Relaxed surfaces of Zn2HgSe3 (Imm2)

Miller indices refer to the conventional cell with roughly a = 4.1 Å, b = 12.3 Å, c = 5.8 Å. A slab's termination, or an adsorbate's site, needn't be the most stable one. Unless it was free, the lattice is the bulk crystal's, which may come from another functional.

A (010) slab (3 Hg, 9 Se and 6 Zn atoms), relaxed in r2SCAN+rVV10 with the first 6 atoms held:
18
Lattice="4.0752 0 0 0 5.8384 0 0 0 30.4936" pbc="T T F"
Hg 2.038 2.876 13.215
Se 0 4.577 13.215
Zn 0 0.002 15.295
Se 2.038 1.366 15.394
Se 0 4.285 17.18
Zn 2.038 2.921 17.279
Se 2.038 1.805 6.855
Hg 0 0.406 7.615
Zn 2.038 2.899 9.011
Se 0 4.271 9.28
Se 2.038 1.397 11.002
Zn 0 0.019 11.159
Hg 0 5.834 19.312
Se 2.038 1.696 19.388
Zn 2.038 2.923 21.535
Se 0 4.301 21.502
Zn 0 0.412 22.883
Se 2.038 1.502 23.497

A (100) slab (6 Hg, 18 Se and 12 Zn atoms), relaxed in r2SCAN+rVV10:
36
Lattice="5.8384 0 0 0 12.2893 0 0 0 24.328" pbc="T T F"
Se 4.614 6.145 6.743
Se 4.262 2.225 6.934
Se 4.262 10.064 6.934
Hg 5.445 0 7.531
Zn 5.528 4.118 7.617
Zn 5.528 8.172 7.617
Hg 3.016 6.145 8.821
Zn 3.005 2.085 9.002
Zn 3.005 10.204 9.002
Se 1.723 0 9.082
Se 1.47 4.002 9.201
Se 1.47 8.288 9.201
Se 4.358 2.177 11.086
Se 4.609 6.145 11.065
Se 4.358 10.112 11.086
Hg 0.057 0 11.209
Zn 0.067 4.086 11.237
Zn 0.067 8.203 11.237
Zn 2.986 2.058 13.091
Hg 2.976 6.145 13.119
Zn 2.986 10.231 13.091
Se 1.439 3.967 13.242
Se 1.439 8.322 13.242
Se 1.69 0 13.263
Se 4.389 2.143 15.127
Se 4.389 10.146 15.127
Se 4.642 6.145 15.246
Zn 0.086 4.06 15.326
Zn 0.086 8.23 15.326
Hg 0.097 0 15.507
Zn 2.608 2.027 16.711
Zn 2.608 10.262 16.711
Hg 2.526 6.145 16.797
Se 1.343 3.92 17.394
Se 1.343 8.37 17.394
Se 1.695 0 17.585

A (010) slab (3 Hg, 9 Se and 6 Zn atoms), relaxed in r2SCAN+rVV10:
18
Lattice="4.0752 0 0 0 5.8384 0 0 0 30.7878" pbc="T T F"
Se 0 4.306 6.877
Zn 2.038 3.283 7.631
Hg 0 5.692 9.101
Se 2.038 1.574 9.292
Zn 2.038 2.88 11.367
Se 0 4.257 11.393
Se 2.038 1.317 13.23
Zn 0 5.791 13.298
Hg 2.038 2.842 15.394
Se 0 4.538 15.394
Zn 0 5.791 17.49
Se 2.038 1.317 17.558
Zn 2.038 2.88 19.421
Se 0 4.257 19.395
Se 2.038 1.574 21.496
Hg 0 5.692 21.687
Zn 2.038 3.283 23.157
Se 0 4.306 23.911

A (132) slab (5 Hg, 15 Se and 10 Zn atoms), relaxed in r2SCAN+rVV10 with the first 6 atoms held:
30
Lattice="7.1014 0 0 0.0614 10.0256 0 0 0 22.6248" pbc="T T F"
Se 1.116 4.167 11.177
Se 6.056 0.824 11.308
Zn 5.947 3.275 11.326
Zn 1.177 6.618 11.294
Hg 3.611 9.986 11.278
Se 3.497 7.339 11.448
Se 3.524 7.553 6.92
Se 5.945 0.497 7.102
Se 1.454 4.221 7.063
Hg 6.376 2.983 7.624
Zn 1.541 6.51 7.724
Zn 3.836 9.777 7.721
Se 2.241 0.889 9.145
Hg 4.658 6.65 9.107
Zn 2.344 3.363 9.167
Zn 7.114 9.986 9.202
Se 0.096 7.535 9.306
Se 4.681 4.012 9.372
Se 7.028 7.499 13.209
Se 4.817 4.148 13.331
Zn 7.091 9.943 13.412
Se 2.25 0.7 13.477
Hg 2.24 3.379 13.499
Zn 4.758 6.614 13.453
Zn 6.197 3.006 14.907
Zn 3.943 9.689 14.863
Hg 1.517 6.418 14.989
Se 5.947 0.694 15.44
Se 3.832 7.413 15.554
Se 1.079 3.988 15.79

A (130) slab (10 Hg, 30 Se and 20 Zn atoms), relaxed in r2SCAN+rVV10:
60
Lattice="5.8384 0 0 0 17.3348 0 0 0 28.6307" pbc="T T F"
Hg 0.052 5.848 8.176
Se 1.852 4.201 8.332
Se 4.145 1.423 8.4
Se 1.469 9.842 8.411
Zn 5.812 11.533 8.369
Se 4.377 13.273 8.376
Zn 5.802 17.237 8.407
Se 4.102 7.472 8.566
Se 1.599 15.703 8.587
Hg 0.035 2.896 9.88
Zn 2.922 5.772 9.947
Hg 2.879 11.612 9.891
Zn 5.794 8.638 9.976
Zn 0.002 14.438 10.011
Zn 2.93 17.264 9.976
Se 1.348 7.096 11.322
Se 1.644 1.424 11.418
Se 4.543 10.161 11.411
Se 4.32 15.802 11.382
Se 4.303 4.402 11.467
Se 1.356 13.07 11.533
Zn 5.825 5.737 12.836
Hg 2.859 8.665 12.829
Hg 5.802 0.029 12.928
Zn 2.939 2.907 12.859
Zn 5.828 11.581 12.915
Zn 2.912 14.431 12.85
Se 1.358 4.222 14.198
Se 4.276 12.931 14.234
Se 4.571 7.238 14.285
Se 1.652 15.89 14.346
Se 4.277 1.572 14.433
Se 1.357 10.197 14.397
Hg 2.883 5.764 15.703
Zn 2.909 11.547 15.716
Zn 2.906 0.057 15.795
Zn 0.019 2.886 15.771
Zn 5.832 8.697 15.78
Hg 5.778 14.463 15.802
Se 4.275 10.058 17.097
Se 1.384 1.392 17.164
Se 4.563 4.369 17.212
Se 1.401 7.327 17.248
Se 1.624 12.967 17.22
Se 4.267 16.032 17.308
Zn 2.921 8.69 18.62
Zn 0.003 0.021 18.684
Zn 0.011 5.864 18.655
Hg 5.798 11.516 18.74
Zn 2.875 14.49 18.655
Hg 2.954 2.897 18.75
Se 4.518 7.426 20.044
Se 1.183 15.656 20.065
Se 1.226 4.37 20.231
Zn 2.883 5.891 20.224
Se 4.388 13.286 20.22
Se 4.771 1.592 20.299
Se 1.458 9.855 20.254
Zn 2.893 11.595 20.261
Hg 2.971 17.28 20.455
